Relaxed crystal structures

AgVO3 (Cm), relaxed in r2SCAN:
{"group": "Cm", "cell": {"a": 18.106, "b": 3.553, "c": 8.012, "beta": 104.64}, "sites": [["Ag", "2a", 0, 0, 0], ["Ag", "2a", 0.0988, 0, 0.7311], ["Ag", "2a", 0.2973, 0, 0.9079], ["Ag", "2a", 0.5508, 0, 0.3697], ["V", "2a", 0.2294, 0, 0.4303], ["V", "2a", 0.4205, 0, 0.6383], ["V", "2a", 0.6772, 0, 0.0944], ["V", "2a", 0.8719, 0, 0.3021], ["O", "2a", 0.1428, 0, 0.4645], ["O", "2a", 0.2005, 0, 0.1529], ["O", "2a", 0.2894, 0, 0.6247], ["O", "2a", 0.3601, 0, 0.3651], ["O", "2a", 0.4279, 0, 0.8517], ["O", "2a", 0.5129, 0, 0.6302], ["O", "2a", 0.5852, 0, 0.104], ["O", "2a", 0.6712, 0, 0.8814], ["O", "2a", 0.7389, 0, 0.3607], ["O", "2a", 0.8126, 0, 0.1024], ["O", "2a", 0.8989, 0, 0.575], ["O", "2a", 0.9587, 0, 0.27]]}
